Relaxed point defects in TbNiAl4 (Cmcm)

Each is one defect in a periodic cell, named by the atoms that it adds and removes. Nearby atoms may have rearranged, and its site needn't be the most stable one. Unless it was free, the lattice is the bulk crystal's, which may come from another functional.

One interstitial H atom (Al16HNi4Tb4), relaxed in r2SCAN with the lattice free:
25
Lattice="0 0 -13.1926 -4.0472 0.0004 -19.7888 6.07 7.7048 39.5777" pbc="T T T"
Al 0.003 1.189 -8.237
Ni 0.003 3.482 -8.233
Al -0.012 4.787 -6.239
Tb -0.022 1.778 -4.936
Al -0.012 4.787 -3.634
Al 0.003 1.189 -1.636
Ni 0.003 3.482 -1.64
Al 0.02 4.787 0.355
Tb 0.028 1.779 1.66
Al 0.02 4.787 2.964
Al 2.026 2.929 3.642
Tb 2.028 5.906 4.964
Al 2.027 2.937 6.208
H 2.026 2.677 8.256
Ni 2.03 4.224 8.256
Al 2.03 6.519 8.256
Al 2.027 2.937 10.304
Tb 2.028 5.906 11.549
Al 2.026 2.929 12.87
Ni 2.027 4.215 14.852
Al 2.026 6.505 14.852
Al 4.048 7.695 16.502
Al 4.052 7.695 19.786
Al 4.052 7.695 23.112
Al 4.048 7.695 26.396
